Relaxed structures: Zn0.6875Cd0.3125Se/Zn0.0625Mg0.9375Se on Zn0.75Cd0.25Se(001)

Each layer is strained to the substrate's lattice, and an alloy is one quasirandom cell.

Bulk Zn0.0625Mg0.9375Se, strained in its (001) plane (Zn0.0625Mg0.9375Se), relaxed in r2SCAN+rVV10:
{"group": "Pm", "cell": {"a": 8.152, "b": 8.152, "c": 12.227, "beta": 90.0}, "sites": [["Mg", "1a", 0, 0, 0.0623], ["Mg", "1a", 0, 0, 0.5625], ["Mg", "1a", 0.5, 0, 0.0625], ["Mg", "1a", 0.5, 0, 0.5625], ["Mg", "1b", 0, 0.5, 0.5625], ["Mg", "1b", 0.5, 0.5, 0.0628], ["Mg", "1b", 0.5, 0.5, 0.5626], ["Mg", "2c", 0.2482, 0.251, 0.3112], ["Mg", "2c", 0.249, 0.2519, 0.8138], ["Mg", "2c", 0.751, 0.2519, 0.8138], ["Mg", "2c", 0.7518, 0.251, 0.3112], ["Se", "1a", 0.2492, 0, 0.4363], ["Se", "1a", 0.2502, 0, 0.9373], ["Se", "1a", 0.7498, 0, 0.9373], ["Se", "1a", 0.7508, 0, 0.4363], ["Se", "1b", 0.2431, 0.5, 0.9422], ["Se", "1b", 0.2498, 0.5, 0.4374], ["Se", "1b", 0.7502, 0.5, 0.4374], ["Se", "1b", 0.7569, 0.5, 0.9422], ["Se", "2c", 0, 0.2569, 0.1828], ["Se", "2c", 0.5, 0.2508, 0.6887], ["Se", "2c", 0.5, 0.2498, 0.1877], ["Se", "2c", 0, 0.2502, 0.6876], ["Zn", "1b", 0, 0.5, 0.0625]]}

A superlattice of the two layers (6 Cd, 22 Mg, 48 Se and 20 Zn atoms), relaxed in r2SCAN:
96
Lattice="8.1515 0 0 0 8.1515 0 0 0 35.8301" pbc="T T T"
Zn 4.08 4.081 0.736
Zn 8.148 4.079 0.747
Zn 8.148 8.149 0.714
Cd 4.084 8.15 0.719
Se 2.04 4.082 2.144
Se 6.113 4.09 2.165
Se 1.922 8.146 2.201
Se 6.232 8.142 2.224
Zn 2.002 2.043 3.55
Zn 6.15 2.046 3.564
Zn 2.003 6.109 3.57
Zn 6.155 6.112 3.611
Se 4.069 1.945 4.876
Se 4.058 6.217 4.921
Se 0.008 2.053 4.996
Se 0.028 6.102 5.045
Zn 0.025 0.025 6.419
Zn 4.048 0.029 6.408
Zn 0.024 4.054 6.42
Cd 4.036 4.063 6.433
Se 6.11 0.006 7.764
Se 2.038 0.115 7.876
Se 6.227 4.076 7.859
Se 1.909 3.973 7.971
Zn 1.988 2.032 9.465
Cd 6.153 2.017 9.476
Cd 1.995 6.143 9.452
Cd 6.167 6.141 9.464
Se 3.962 2.145 10.931
Se 4.078 6.002 11.043
Se 0.104 2.013 11.07
Se 0.008 6.131 11.181
Zn 0.028 0.025 12.532
Cd 4.061 0.031 12.491
Zn 0.022 4.047 12.497
Zn 4.051 4.045 12.505
Se 6.123 4.046 13.89
Se 2.027 4.064 13.938
Se 1.946 0.005 14.034
Se 6.215 0.017 13.987
Zn 6.145 6.091 15.312
Zn 2.01 2.054 15.378
Zn 6.145 2.051 15.357
Zn 2.01 6.092 15.36
Se 4.083 2.049 16.708
Se 4.09 6.095 16.683
Se 8.147 2.005 16.805
Se 8.14 6.14 16.781
Mg 4.081 4.078 18.244
Mg 4.081 8.141 18.209
Zn 8.147 8.143 18.238
Mg 8.148 4.079 18.292
Se 1.991 8.144 19.704
Se 6.161 8.146 19.713
Se 2.053 4.076 19.786
Se 6.1 4.075 19.795
Mg 2.03 2.017 21.286
Mg 6.123 2.017 21.293
Mg 2.03 6.128 21.292
Mg 6.123 6.128 21.298
Se 0.003 2.033 22.839
Se 4.074 2.028 22.826
Se 0.002 6.113 22.842
Se 4.075 6.119 22.83
Mg 0.001 4.072 24.381
Mg 4.076 4.073 24.378
Mg 0.001 8.15 24.378
Mg 4.076 8.15 24.376
Se 2.034 4.074 25.93
Se 6.119 4.074 25.929
Se 2.039 8.15 25.91
Se 6.114 8.15 25.91
Mg 2.031 2.022 27.465
Mg 6.122 2.023 27.465
Mg 2.031 6.127 27.465
Mg 6.122 6.127 27.464
Se 0.001 1.975 29.026
Se 4.076 2.035 28.983
Se 4.076 6.115 28.984
Se 0.001 6.176 29.027
Zn 0.002 0 30.522
Mg 4.076 0 30.522
Mg 0.002 4.075 30.492
Mg 4.075 4.075 30.514
Se 1.981 0.002 32.012
Se 6.172 0.001 32.009
Se 2.023 4.075 32.025
Se 6.13 4.075 32.021
Mg 2.001 2.048 33.567
Mg 6.152 2.049 33.561
Mg 2 6.104 33.564
Mg 6.152 6.103 33.56
Se 4.08 2.151 35.041
Se 4.079 6.005 35.033
Se 8.148 2.044 35.162
Se 8.149 6.107 35.155
